Relaxed structures from a DFT study of the reaction O-H* + AlMe2Cl → O-AlMeCl* + CH4 (first ligand exchange) on α-cristobalite SiO2(101) with 4.9 single silanols per nm²

They can include metastable forms and reference structures, such as a clean host or a free molecule. Learned potentials proposed many of the starting structures, and made any amorphous part.

A slab (AlC2ClH22O64Si32), relaxed in r2SCAN+rVV10 with the first 40 atoms held:
122
Lattice="12.8567 0 0 -2.0524 12.6918 0 0 0 25" pbc="T T F"
H 7.08 2.814 6
H 3.353 5.987 6
H -0.375 9.16 6
H 8.755 12.333 6
H 1.73 0.184 6.474
H 10.859 3.357 6.474
H 7.132 6.53 6.474
H 3.405 9.703 6.474
O 5.86 1.102 7.332
O 2.133 4.275 7.332
O 11.262 7.448 7.332
O 7.535 10.621 7.332
Si 6.589 2.542 7.355
Si 2.862 5.715 7.355
Si -0.866 8.888 7.355
Si 8.264 12.061 7.355
Si 2.254 0.295 7.843
O 9.267 0.518 7.774
Si 11.383 3.467 7.843
O 5.539 3.691 7.774
Si 7.656 6.64 7.843
O 1.812 6.864 7.774
Si 3.929 9.813 7.843
O 10.941 10.037 7.774
O 0 2.816 7.898
O 9.129 5.989 7.898
O 5.402 9.162 7.898
O 1.675 12.335 7.898
Si 5.232 0.017 8.345
O 2.383 1.84 8.29
Si 1.505 3.19 8.345
O 11.512 5.013 8.29
Si 10.634 6.363 8.345
O 7.785 8.186 8.29
Si 6.907 9.536 8.345
O 4.058 11.358 8.29
O 7.806 2.577 8.414
O 4.078 5.75 8.414
O 0.351 8.923 8.414
O 9.481 12.096 8.414
Si 5.381 4.894 8.849
Si 1.651 8.062 8.848
Si 9.1 1.718 8.853
O 10.407 2.668 8.865
O 6.68 5.853 8.861
O 2.948 9.024 8.865
Si 10.782 11.239 8.854
O -0.772 12.194 8.865
O 5.212 0.667 9.82
O 1.537 3.81 9.835
O 10.653 7.005 9.825
O 6.936 10.191 9.817
O 8.853 1.143 10.343
O 5.216 4.319 10.345
O 1.462 7.46 10.335
O 10.628 10.662 10.358
O 5.448 8.551 11.216
Si 4.58 0.494 11.288
O 0.034 2.205 11.267
Si 0.87 3.592 11.287
O 9.24 5.331 11.265
Si 10.002 6.76 11.278
Si 6.255 9.952 11.254
O 1.751 11.755 11.346
O 3.571 1.691 11.644
O -0.129 4.826 11.592
O 8.979 7.965 11.617
O 5.242 11.166 11.583
Si 9.379 1.327 11.864
Si 5.699 4.566 11.873
Si 1.954 7.673 11.861
Si 11.06 10.896 11.902
O 10.846 0.679 12.001
O 7.159 3.934 12.137
O 3.429 7.082 12.111
O 5.842 6.142 12.205
O 2.065 9.259 12.177
O -0.316 10.301 12.207
O 9.52 2.886 12.254
Si 4.971 7.488 12.35
O -1.683 12.461 12.267
O 5.784 0.513 12.36
Si 12.357 1.129 12.353
O 2.006 3.597 12.436
Si 8.711 4.28 12.391
O 11.172 6.803 12.395
O 7.41 9.952 12.385
Si 1.242 10.618 12.358
Si 5.006 12.289 12.726
Si 3.38 2.815 12.818
O 4.616 3.853 12.821
Si -0.368 5.931 12.753
O 0.908 6.927 12.837
Si 8.736 9.099 12.751
O 10.004 10.103 12.83
O 8.363 0.538 12.856
O 12.496 1.829 13.81
O 5.174 8.169 13.816
O 8.945 4.935 13.86
O 1.589 11.162 13.911
H 2.538 11.376 14.064
O 4.522 11.554 14.107
H 9.848 4.891 14.204
O -0.716 5.206 14.165
H 6.065 8.108 14.187
O 8.382 8.413 14.181
O 3.35 2.184 14.291
H -0.276 4.373 14.364
H 8.862 7.62 14.442
H 4.941 10.725 14.362
H -0.041 1.262 14.527
H 2.681 1.557 14.6
H -1.131 9.318 14.7
H 0.307 8.408 15.171
C -0.33 9.257 15.44
Al 0.699 10.901 15.623
Cl -0.617 12.681 15.669
H -0.799 9.005 16.397
H 2.771 12.052 16.616
H 2.917 10.301 16.77
C 2.211 11.136 16.824
H 1.884 11.201 17.866

A slab (AlC2ClH22O64Si32), relaxed in r2SCAN+rVV10 with the first 40 atoms held:
122
Lattice="12.8567 0 0 -2.0524 12.6918 0 0 0 25" pbc="T T F"
H 7.08 2.814 6
H 3.353 5.987 6
H -0.375 9.16 6
H 8.755 12.333 6
H 1.73 0.184 6.474
H 10.859 3.357 6.474
H 7.132 6.53 6.474
H 3.405 9.703 6.474
O 5.86 1.102 7.332
O 2.133 4.275 7.332
O 11.262 7.448 7.332
O 7.535 10.621 7.332
Si 6.589 2.542 7.355
Si 2.862 5.715 7.355
Si -0.866 8.888 7.355
Si 8.264 12.061 7.355
Si 2.254 0.295 7.843
O 9.267 0.518 7.774
Si 11.383 3.467 7.843
O 5.539 3.691 7.774
Si 7.656 6.64 7.843
O 1.812 6.864 7.774
Si 3.929 9.813 7.843
O 10.941 10.037 7.774
O 0 2.816 7.898
O 9.129 5.989 7.898
O 5.402 9.162 7.898
O 1.675 12.335 7.898
Si 5.232 0.017 8.345
O 2.383 1.84 8.29
Si 1.505 3.19 8.345
O 11.512 5.013 8.29
Si 10.634 6.363 8.345
O 7.785 8.186 8.29
Si 6.907 9.536 8.345
O 4.058 11.358 8.29
O 7.806 2.577 8.414
O 4.078 5.75 8.414
O 0.351 8.923 8.414
O 9.481 12.096 8.414
Si 10.777 11.238 8.849
Si 9.107 1.72 8.852
O 10.409 2.675 8.864
Si 5.376 4.895 8.864
O 6.683 5.844 8.863
Si 1.644 8.066 8.851
O 2.956 9.013 8.867
O -0.773 12.19 8.863
O 5.265 0.611 9.85
O 1.535 3.836 9.819
O 10.646 7.002 9.824
O 6.99 10.148 9.829
O 1.392 7.512 10.347
O 10.547 10.667 10.337
O 8.92 1.154 10.357
O 5.177 4.384 10.389
O 0.11 2.13 11.209
O 9.216 5.314 11.237
O 5.524 8.448 11.213
Si 4.607 0.339 11.298
Si 0.872 3.558 11.257
Si 9.989 6.74 11.271
Si 6.324 9.857 11.256
O 1.739 11.637 11.26
O 5.282 11.068 11.535
O -0.165 4.742 11.607
O 8.965 7.933 11.629
O 3.628 1.568 11.655
Si 9.41 1.356 11.889
Si 5.633 4.555 11.94
Si 1.882 7.673 11.878
Si 11.053 10.852 11.863
O 3.363 7.045 12.012
O -0.343 10.193 12.027
O 10.886 0.761 12.124
O 7.116 3.965 12.15
O 9.47 2.91 12.307
Si 4.873 7.489 12.345
O 2.016 9.219 12.336
O -1.651 12.414 12.254
O 5.778 0.287 12.431
Si 12.442 1.108 12.363
O 2.041 3.574 12.371
Si 8.668 4.31 12.394
O 5.702 6.106 12.419
O 11.16 6.747 12.383
O 7.427 9.874 12.429
Si 1.176 10.602 12.384
Si 5.096 12.179 12.682
O 8.37 0.519 12.82
Si 3.345 2.706 12.773
Si -0.4 5.863 12.756
O 0.881 6.849 12.842
Si 8.781 9.048 12.801
O 10.005 10.101 12.826
O 4.608 3.712 12.866
O 4.965 8.404 13.704
O -0.189 1.813 13.814
O 8.874 5.018 13.844
O 1.327 11.354 13.811
H 5.074 10.288 13.888
O 5.005 11.255 14.074
H 0.712 1.766 14.167
O 2.942 1.999 14.18
H 9.776 5.034 14.193
O -0.761 5.141 14.166
H -0.424 4.25 14.315
H 8.477 7.418 14.302
O 8.657 8.362 14.253
H 3.299 1.121 14.362
H 4.38 8.239 14.455
H 1.729 10.869 14.556
H 5.142 0.746 15.318
H 6.73 1.339 15.773
C 5.965 0.595 16.021
Cl 3.062 9.893 16
Al 4.625 11.475 15.952
H 6.577 9.898 16.459
H 7.053 11.565 16.746
C 6.227 10.856 16.856
H 5.587 0.857 17.013
H 6.07 10.714 17.929

A slab (AlC2ClH22O64Si32), relaxed in r2SCAN+rVV10 with the first 40 atoms held:
122
Lattice="12.8567 0 0 -2.0524 12.6918 0 0 0 25" pbc="T T F"
H 7.08 2.814 6
H 3.353 5.987 6
H -0.375 9.16 6
H 8.755 12.333 6
H 1.73 0.184 6.474
H 10.859 3.357 6.474
H 7.132 6.53 6.474
H 3.405 9.703 6.474
O 5.86 1.102 7.332
O 2.133 4.275 7.332
O 11.262 7.448 7.332
O 7.535 10.621 7.332
Si 6.589 2.542 7.355
Si 2.862 5.715 7.355
Si -0.866 8.888 7.355
Si 8.264 12.061 7.355
Si 2.254 0.295 7.843
O 9.267 0.518 7.774
Si 11.383 3.467 7.843
O 5.539 3.691 7.774
Si 7.656 6.64 7.843
O 1.812 6.864 7.774
Si 3.929 9.813 7.843
O 10.941 10.037 7.774
O 0 2.816 7.898
O 9.129 5.989 7.898
O 5.402 9.162 7.898
O 1.675 12.335 7.898
Si 5.232 0.017 8.345
O 2.383 1.84 8.29
Si 1.505 3.19 8.345
O 11.512 5.013 8.29
Si 10.634 6.363 8.345
O 7.785 8.186 8.29
Si 6.907 9.536 8.345
O 4.058 11.358 8.29
O 7.806 2.577 8.414
O 4.078 5.75 8.414
O 0.351 8.923 8.414
O 9.481 12.096 8.414
Si 10.775 11.236 8.85
Si 9.108 1.719 8.853
O 10.407 2.676 8.865
Si 5.379 4.895 8.857
O 6.682 5.848 8.863
Si 1.649 8.065 8.853
O 2.953 9.02 8.864
O -0.775 12.188 8.864
O 1.521 3.837 9.818
O 10.659 7.002 9.824
O 6.974 10.191 9.811
O 5.219 0.623 9.851
O 10.531 10.65 10.332
O 8.929 1.142 10.356
O 5.203 4.356 10.372
O 1.454 7.492 10.35
O 5.51 8.474 11.147
O 0.125 2.13 11.242
O 9.25 5.306 11.244
Si 6.296 9.886 11.23
Si 4.582 0.388 11.32
Si 0.869 3.57 11.264
Si 10.008 6.738 11.27
O 1.706 11.691 11.317
O -0.173 4.755 11.613
O 8.969 7.923 11.617
O 5.248 11.074 11.558
O 3.631 1.625 11.724
Si 9.433 1.334 11.886
Si 5.689 4.562 11.907
Si 1.94 7.687 11.884
Si 11.056 10.819 11.853
O -0.342 10.155 11.994
O 10.906 0.735 12.123
O 7.157 3.941 12.14
O 3.429 7.096 12.085
O -1.644 12.379 12.242
O 9.51 2.889 12.294
O 5.809 6.124 12.317
Si 4.965 7.497 12.329
O 2.048 9.245 12.293
O 5.791 0.343 12.412
Si 12.463 1.081 12.375
O 2.045 3.628 12.365
Si 8.71 4.287 12.391
O 11.174 6.773 12.39
O 7.425 9.915 12.381
Si 1.162 10.596 12.393
Si 5.081 12.205 12.687
O 8.387 0.507 12.822
Si 3.362 2.804 12.811
Si -0.374 5.893 12.752
O 0.917 6.864 12.828
Si 8.746 9.055 12.758
O 10.015 10.051 12.828
O 4.644 3.789 12.862
O 5.163 8.323 13.732
O -0.162 1.747 13.839
O 8.938 4.974 13.849
O 1.259 11.266 13.854
H 4.939 10.36 13.988
O 4.927 11.334 14.113
H 0.733 1.692 14.203
H 9.841 4.928 14.196
O -0.744 5.203 14.178
H 6.008 8.19 14.185
O 8.382 8.358 14.18
O 2.959 2.236 14.271
H -0.275 4.402 14.432
H 8.778 7.504 14.383
H 1.661 10.786 14.6
H 3.636 1.786 14.8
H 4.631 0.387 14.931
H 5.964 1.546 15.192
C 5.406 0.714 15.632
Al 4.389 11.771 15.936
Cl 3.023 10.081 16.183
H 4.932 1.066 16.552
H 6.76 12.354 16.692
H 6.461 10.634 16.916
C 6.005 11.625 17
H 5.814 11.793 18.063

A slab (AlC2ClH22O64Si32), relaxed in r2SCAN+rVV10 with the first 40 atoms held:
122
Lattice="12.8567 0 0 -2.0524 12.6918 0 0 0 25" pbc="T T F"
H 7.08 2.814 6
H 3.353 5.987 6
H -0.375 9.16 6
H 8.755 12.333 6
H 1.73 0.184 6.474
H 10.859 3.357 6.474
H 7.132 6.53 6.474
H 3.405 9.703 6.474
O 5.86 1.102 7.332
O 2.133 4.275 7.332
O 11.262 7.448 7.332
O 7.535 10.621 7.332
Si 6.589 2.542 7.355
Si 2.862 5.715 7.355
Si -0.866 8.888 7.355
Si 8.264 12.061 7.355
Si 2.254 0.294 7.843
O 9.266 0.518 7.774
Si 11.383 3.467 7.843
O 5.539 3.691 7.774
Si 7.656 6.64 7.843
O 1.812 6.864 7.774
Si 3.929 9.813 7.843
O 10.942 10.037 7.774
O 0 2.816 7.898
O 9.129 5.989 7.898
O 5.402 9.162 7.898
O 1.675 12.335 7.898
Si 5.232 0.017 8.345
O 2.383 1.84 8.29
Si 1.505 3.19 8.345
O 11.512 5.013 8.29
Si 10.634 6.363 8.345
O 7.785 8.186 8.29
Si 6.907 9.536 8.345
O 4.058 11.358 8.29
O 7.806 2.577 8.414
O 4.078 5.75 8.414
O 0.351 8.923 8.414
O 9.48 12.096 8.414
Si 5.381 4.894 8.849
Si 1.65 8.062 8.848
Si 9.1 1.717 8.853
O 10.408 2.667 8.866
O 6.679 5.853 8.861
O 2.948 9.024 8.865
Si 10.782 11.239 8.854
O -0.772 12.195 8.865
O 5.212 0.668 9.82
O 1.539 3.811 9.835
O 10.651 7.004 9.826
O 6.936 10.192 9.817
O 8.854 1.141 10.342
O 5.218 4.318 10.345
O 1.46 7.46 10.335
O 10.629 10.664 10.359
O 5.444 8.557 11.216
Si 4.581 0.499 11.288
O 0.031 2.212 11.266
Si 0.871 3.597 11.287
O 9.236 5.34 11.274
Si 10.002 6.766 11.281
Si 6.254 9.956 11.254
O 1.751 11.761 11.35
O 3.574 1.698 11.643
O -0.126 4.834 11.59
O 8.985 7.977 11.618
O 5.244 11.172 11.583
Si 9.38 1.329 11.862
Si 5.7 4.57 11.872
Si 1.954 7.675 11.86
Si 11.063 10.902 11.901
O 10.847 0.681 12.002
O 7.158 3.936 12.141
O 3.429 7.083 12.109
O 9.521 2.89 12.245
O 5.845 6.146 12.199
O 2.067 9.261 12.174
O -0.316 10.304 12.21
Si 4.97 7.49 12.348
O -1.678 12.468 12.262
O 5.785 0.519 12.359
Si 12.358 1.134 12.352
O 2.004 3.598 12.438
Si 8.711 4.281 12.394
O 11.175 6.808 12.397
O 7.408 9.954 12.387
Si 1.243 10.62 12.358
Si 5.006 12.295 12.726
Si 3.381 2.821 12.818
O 4.614 3.863 12.821
Si -0.366 5.936 12.753
O 0.91 6.932 12.84
Si 8.738 9.108 12.753
O 10.003 10.116 12.832
O 8.365 0.543 12.857
O 12.496 1.832 13.81
O 5.171 8.166 13.816
O 8.944 4.921 13.869
O 1.59 11.16 13.913
H 2.54 11.374 14.066
O 4.52 11.563 14.107
H 9.849 4.887 14.209
O -0.712 5.208 14.165
H 6.057 8.095 14.196
O 8.386 8.425 14.185
O 3.355 2.189 14.29
H -0.272 4.374 14.361
H 4.949 10.743 14.376
H -0.033 1.265 14.525
H 8.896 7.663 14.472
H 2.688 1.56 14.602
H -1.179 9.369 14.722
H 0.261 8.427 15.118
C -0.354 9.276 15.433
Al 0.695 10.906 15.62
Cl 1.447 0.004 15.674
H -0.794 9.004 16.398
H 2.757 12.049 16.648
H 2.923 10.294 16.738
C 2.208 11.119 16.826
H 1.884 11.142 17.87

A slab (H16O64Si32), relaxed in r2SCAN+rVV10 with the first 40 atoms held:
112
Lattice="12.8567 0 0 -2.0524 12.6918 0 0 0 25" pbc="T T F"
H 7.08 2.814 6
H 3.353 5.987 6
H -0.375 9.16 6
H 8.755 12.333 6
H 1.73 0.184 6.474
H 10.859 3.357 6.474
H 7.132 6.53 6.474
H 3.405 9.703 6.474
O 5.86 1.102 7.332
O 2.133 4.275 7.332
O 11.262 7.448 7.332
O 7.535 10.621 7.332
Si 6.589 2.542 7.355
Si 2.862 5.715 7.355
Si -0.866 8.888 7.355
Si 8.264 12.061 7.355
Si 2.254 0.294 7.843
O 9.266 0.518 7.774
Si 11.383 3.467 7.843
O 5.539 3.691 7.774
Si 7.656 6.64 7.843
O 1.812 6.864 7.774
Si 3.929 9.813 7.843
O 10.942 10.037 7.774
O 0 2.816 7.898
O 9.129 5.989 7.898
O 5.402 9.162 7.898
O 1.675 12.335 7.898
Si 5.232 0.017 8.345
O 2.383 1.84 8.29
Si 1.505 3.19 8.345
O 11.512 5.013 8.29
Si 10.634 6.363 8.345
O 7.785 8.186 8.29
Si 6.907 9.536 8.345
O 4.058 11.358 8.29
O 7.806 2.577 8.414
O 4.078 5.75 8.414
O 0.351 8.923 8.414
O 9.48 12.096 8.414
Si 9.101 1.717 8.85
O 10.409 2.667 8.866
Si 5.378 4.893 8.851
O 6.681 5.847 8.865
Si 1.649 8.066 8.855
O 2.954 9.019 8.864
Si 10.779 11.24 8.852
O -0.774 12.194 8.864
O 5.264 0.657 9.823
O 1.551 3.803 9.837
O 10.646 6.994 9.831
O 6.949 10.169 9.824
O 8.867 1.132 10.336
O 5.182 4.325 10.35
O 1.444 7.516 10.361
O 10.583 10.688 10.356
Si 4.628 0.386 11.273
O 0.117 2.147 11.286
Si 0.912 3.558 11.294
O 9.279 5.303 11.294
Si 10.024 6.74 11.299
O 5.497 8.51 11.256
Si 6.304 9.914 11.275
O 1.796 11.659 11.251
O 3.593 1.575 11.628
O -0.102 4.764 11.626
O 5.285 11.121 11.607
O 8.997 7.929 11.664
Si 9.401 1.304 11.852
Si 5.704 4.519 11.871
Si 1.96 7.682 11.888
Si 11.091 10.858 11.883
O 10.873 0.651 11.982
O 7.169 3.879 12.056
O 3.435 7.054 12.05
O -0.286 10.243 12.059
Si 12.383 1.084 12.347
O 9.542 2.859 12.256
O 5.813 6.076 12.281
O 2.081 9.239 12.326
O -1.656 12.416 12.33
O 5.798 0.408 12.385
O 2.074 3.553 12.422
Si 8.707 4.241 12.383
O 11.217 6.765 12.392
Si 4.97 7.448 12.366
O 7.465 9.914 12.395
Si 1.25 10.619 12.374
O 8.398 0.516 12.849
Si 3.417 2.713 12.759
O 4.665 3.733 12.832
Si -0.335 5.891 12.769
Si 8.794 9.075 12.801
O 10.068 10.069 12.843
Si 5.059 12.233 12.763
O 0.94 6.883 12.854
O 12.484 1.84 13.795
O 8.807 4.852 13.88
O 5.222 8.042 13.858
O 1.509 11.261 13.852
H 5.024 8.968 14.037
H 1.21 12.165 14.013
O 3.265 1.89 14.159
H -0.406 4.23 14.248
H 9.673 5.113 14.21
O -0.648 5.161 14.188
O 4.806 11.483 14.186
O 8.641 8.452 14.283
H 7.826 7.977 14.471
H 3.881 11.454 14.456
H 12.226 1.337 14.571
H 3.252 2.384 14.981

A slab (AlCClH18O64Si32), relaxed in r2SCAN+rVV10 with the first 40 atoms held:
117
Lattice="12.8567 0 0 -2.0524 12.6918 0 0 0 25" pbc="T T F"
H 7.08 2.814 6
H 3.353 5.987 6
H -0.375 9.16 6
H 8.755 12.333 6
H 1.73 0.184 6.474
H 10.859 3.357 6.474
H 7.132 6.53 6.474
H 3.405 9.703 6.474
O 5.86 1.102 7.332
O 2.133 4.275 7.332
O 11.262 7.448 7.332
O 7.535 10.621 7.332
Si 6.589 2.542 7.355
Si 2.862 5.715 7.355
Si -0.866 8.888 7.355
Si 8.264 12.061 7.355
Si 2.254 0.295 7.843
O 9.267 0.518 7.774
Si 11.383 3.467 7.843
O 5.539 3.691 7.774
Si 7.656 6.64 7.843
O 1.812 6.864 7.774
Si 3.929 9.813 7.843
O 10.941 10.037 7.774
O 0 2.816 7.898
O 9.129 5.989 7.898
O 5.402 9.162 7.898
O 1.675 12.335 7.898
Si 5.232 0.017 8.345
O 2.383 1.84 8.29
Si 1.505 3.19 8.345
O 11.512 5.013 8.29
Si 10.634 6.363 8.345
O 7.785 8.186 8.29
Si 6.907 9.536 8.345
O 4.058 11.358 8.29
O 7.806 2.577 8.414
O 4.078 5.75 8.414
O 0.351 8.923 8.414
O 9.481 12.096 8.414
Si 9.105 1.719 8.857
O 10.407 2.674 8.866
Si 5.378 4.895 8.857
O 6.682 5.848 8.862
Si 1.649 8.063 8.85
O 2.952 9.02 8.863
Si 10.782 11.237 8.857
O -0.777 12.198 8.861
O 5.214 0.663 9.827
O 1.509 3.841 9.816
O 10.642 7.002 9.825
O 6.962 10.191 9.813
O 1.453 7.466 10.336
O 8.912 1.152 10.365
O 5.192 4.36 10.371
O 10.616 10.658 10.358
O 0.031 2.202 11.244
O 5.453 8.524 11.171
Si 6.256 9.928 11.226
Si 4.52 0.455 11.27
Si 0.819 3.62 11.251
O 9.191 5.345 11.259
Si 9.967 6.77 11.267
O 1.657 11.751 11.267
O 5.222 11.138 11.521
O 3.568 1.701 11.635
O -0.198 4.836 11.566
O 8.943 7.98 11.587
Si 9.371 1.357 11.909
Si 5.64 4.585 11.915
Si 1.908 7.722 11.87
Si 11.061 10.886 11.904
O 3.387 7.128 12.138
O 10.844 0.776 12.182
O 7.105 3.974 12.182
O 2.029 9.293 12.186
O -0.336 10.288 12.222
O -1.7 12.461 12.246
O 9.441 2.916 12.305
O 5.765 6.154 12.301
Si 4.927 7.528 12.346
O 5.723 0.437 12.37
Si 12.4 1.154 12.391
O 1.976 3.667 12.373
Si 8.659 4.325 12.41
O 11.122 6.812 12.398
O 7.379 9.956 12.386
Si 1.222 10.681 12.428
Si 4.983 12.259 12.646
Si -0.41 5.943 12.734
Si 8.716 9.101 12.738
O 8.318 0.517 12.836
Si 3.299 2.828 12.779
O 0.862 6.939 12.825
O 9.973 10.11 12.825
O 4.574 3.823 12.857
O -0.2 1.832 13.848
O 5.162 8.329 13.762
O 1.624 11.286 13.844
O 8.91 5.019 13.861
H 4.936 10.448 14.034
O 4.582 11.361 14.025
O -0.755 5.206 14.144
H 0.71 1.794 14.178
O 2.892 2.175 14.198
H 9.817 4.973 14.196
H 6.037 8.21 14.16
O 8.355 8.38 14.152
H -0.344 4.353 14.322
H 8.732 7.511 14.324
H 3.545 1.674 14.719
Al 2.895 11.372 15.017
H 3.084 8.922 15.711
Cl 5.061 0.666 15.847
C 3.11 9.884 16.229
H 4.048 9.93 16.789
H 2.305 9.871 16.968

A slab (AlCClH18O64Si32), relaxed in r2SCAN+rVV10 with the first 40 atoms held:
117
Lattice="12.8567 0 0 -2.0524 12.6918 0 0 0 25" pbc="T T F"
H 7.08 2.814 6
H 3.353 5.987 6
H -0.375 9.16 6
H 8.755 12.333 6
H 1.73 0.184 6.474
H 10.859 3.357 6.474
H 7.132 6.53 6.474
H 3.405 9.703 6.474
O 5.86 1.102 7.332
O 2.133 4.275 7.332
O 11.262 7.448 7.332
O 7.535 10.621 7.332
Si 6.589 2.542 7.355
Si 2.862 5.715 7.355
Si -0.866 8.888 7.355
Si 8.264 12.061 7.355
Si 2.254 0.295 7.843
O 9.267 0.518 7.774
Si 11.383 3.467 7.843
O 5.539 3.691 7.774
Si 7.656 6.64 7.843
O 1.812 6.864 7.774
Si 3.929 9.813 7.843
O 10.941 10.037 7.774
O 0 2.816 7.898
O 9.129 5.989 7.898
O 5.402 9.162 7.898
O 1.675 12.335 7.898
Si 5.232 0.017 8.345
O 2.383 1.84 8.29
Si 1.505 3.19 8.345
O 11.512 5.013 8.29
Si 10.634 6.363 8.345
O 7.785 8.186 8.29
Si 6.907 9.536 8.345
O 4.058 11.358 8.29
O 7.806 2.577 8.414
O 4.078 5.75 8.414
O 0.351 8.923 8.414
O 9.481 12.096 8.414
Si 9.105 1.718 8.859
O 10.406 2.675 8.862
Si 5.379 4.895 8.855
O 6.681 5.85 8.864
Si 1.653 8.066 8.857
O 2.954 9.022 8.862
Si 10.773 11.237 8.852
O -0.776 12.187 8.864
O 5.253 0.635 9.836
O 1.507 3.821 9.831
O 10.657 7.007 9.82
O 6.96 10.179 9.811
O 10.514 10.666 10.34
O 8.912 1.16 10.362
O 5.185 4.375 10.375
O 1.503 7.498 10.367
O 9.166 5.36 11.231
Si 9.954 6.776 11.246
O 5.385 8.614 11.23
Si 6.22 10.016 11.219
Si 4.564 0.441 11.282
O 0.027 2.192 11.273
Si 0.828 3.602 11.275
O 1.598 11.793 11.253
O 5.239 11.26 11.444
O 8.927 7.99 11.538
O 3.627 1.726 11.574
O -0.169 4.836 11.596
Si 9.333 1.371 11.915
Si 5.623 4.609 11.917
Si 1.886 7.784 11.918
Si 10.986 10.869 11.875
O -0.406 10.236 12.063
O 10.811 0.784 12.186
O 7.089 4.019 12.201
O 1.983 9.361 12.227
O 9.436 2.944 12.283
O 5.731 6.193 12.284
O 3.365 7.227 12.291
O -1.744 12.432 12.256
O 5.688 0.372 12.44
Si 12.366 1.137 12.402
O 1.984 3.624 12.407
Si 8.653 4.345 12.396
O 11.097 6.804 12.389
Si 4.919 7.573 12.368
O 7.359 9.983 12.366
Si 1.109 10.713 12.361
Si -0.425 5.957 12.74
Si 8.668 9.095 12.694
Si 4.99 12.216 12.748
O 8.269 0.59 12.843
Si 3.332 2.794 12.752
O 0.823 6.983 12.833
O 9.942 10.075 12.835
O 4.554 3.855 12.863
O 8.916 5.061 13.839
O 5.357 8.31 13.831
O 1.277 11.416 13.812
O -0.232 1.796 13.869
H 6.319 8.179 14.026
O 4.844 11.283 14.024
O 3.013 2.026 14.148
O 8.223 8.304 14.061
H 0.674 1.742 14.201
H 9.822 5.005 14.176
O -0.777 5.238 14.157
H 8.634 7.449 14.243
H 3.401 1.152 14.281
H -0.349 4.4 14.362
H 1.702 10.871 14.498
Al 4.859 9.84 14.971
Cl 2.846 9.266 15.501
H 7.168 10.076 16.043
C 6.185 9.729 16.372
H 6.309 8.716 16.765
H 5.891 10.359 17.217

A slab (AlCClH18O64Si32), relaxed in r2SCAN+rVV10 with the first 40 atoms held:
117
Lattice="12.8567 0 0 -2.0524 12.6918 0 0 0 25" pbc="T T F"
H 7.08 2.814 6
H 3.353 5.987 6
H -0.375 9.16 6
H 8.755 12.333 6
H 1.73 0.184 6.474
H 10.859 3.357 6.474
H 7.132 6.53 6.474
H 3.405 9.703 6.474
O 5.86 1.102 7.332
O 2.133 4.275 7.332
O 11.262 7.448 7.332
O 7.535 10.621 7.332
Si 6.589 2.542 7.355
Si 2.862 5.715 7.355
Si -0.866 8.888 7.355
Si 8.264 12.061 7.355
Si 2.254 0.295 7.843
O 9.267 0.518 7.774
Si 11.383 3.467 7.843
O 5.539 3.691 7.774
Si 7.656 6.64 7.843
O 1.812 6.864 7.774
Si 3.929 9.813 7.843
O 10.941 10.037 7.774
O 0 2.816 7.898
O 9.129 5.989 7.898
O 5.402 9.162 7.898
O 1.675 12.335 7.898
Si 5.232 0.017 8.345
O 2.383 1.84 8.29
Si 1.505 3.19 8.345
O 11.512 5.013 8.29
Si 10.634 6.363 8.345
O 7.785 8.186 8.29
Si 6.907 9.536 8.345
O 4.058 11.358 8.29
O 7.806 2.577 8.414
O 4.078 5.75 8.414
O 0.351 8.923 8.414
O 9.481 12.096 8.414
Si 1.645 8.063 8.846
Si 9.106 1.719 8.857
O 10.407 2.674 8.865
Si 5.377 4.895 8.858
O 6.682 5.847 8.863
O 2.954 9.014 8.865
Si 10.784 11.237 8.855
O -0.776 12.199 8.86
O 5.226 0.661 9.828
O 1.523 3.843 9.814
O 10.642 7.004 9.824
O 6.971 10.157 9.83
O 1.399 7.46 10.321
O 8.918 1.156 10.367
O 5.184 4.372 10.377
O 10.629 10.659 10.353
O 0.052 2.184 11.22
Si 0.839 3.599 11.248
O 5.477 8.505 11.232
O 1.721 11.694 11.25
Si 4.547 0.418 11.272
O 9.205 5.337 11.253
Si 9.98 6.764 11.271
Si 6.304 9.897 11.265
O -0.184 4.805 11.575
O 8.959 7.967 11.613
O 5.275 11.117 11.551
O 3.568 1.638 11.653
Si 1.896 7.673 11.843
Si 9.393 1.36 11.907
Si 5.638 4.565 11.923
Si 11.092 10.887 11.893
O 3.369 7.028 12.015
O 10.866 0.771 12.164
O 7.113 3.965 12.157
O 2.052 9.234 12.195
O -0.304 10.276 12.191
O -1.66 12.462 12.235
O 9.458 2.918 12.31
Si 4.877 7.489 12.338
O 5.753 0.415 12.369
Si 12.423 1.145 12.376
O 1.997 3.628 12.371
Si 8.663 4.321 12.401
O 5.734 6.123 12.368
O 11.145 6.789 12.391
O 7.419 9.91 12.429
Si 1.259 10.636 12.41
Si -0.403 5.909 12.742
Si 5.022 12.253 12.655
O 8.346 0.522 12.843
Si 3.309 2.779 12.784
O 0.877 6.898 12.832
Si 8.781 9.084 12.784
O 10.004 10.136 12.818
O 4.592 3.763 12.856
O 4.996 8.347 13.732
O -0.183 1.835 13.828
O 1.66 11.248 13.825
O 8.874 5.024 13.855
O 4.627 11.372 14.046
O -0.751 5.172 14.15
H 5.017 10.475 14.068
H 0.722 1.784 14.171
O 2.901 2.142 14.21
H 9.778 5.029 14.199
O 8.644 8.389 14.234
H -0.379 4.297 14.305
H 8.536 7.433 14.268
H 4.724 7.94 14.558
H 3.542 1.623 14.728
Al 2.927 11.314 14.998
H 2.844 8.843 15.613
Cl 5.018 0.566 15.919
C 3.153 9.755 16.135
H 4.178 9.618 16.494
H 2.523 9.825 17.026
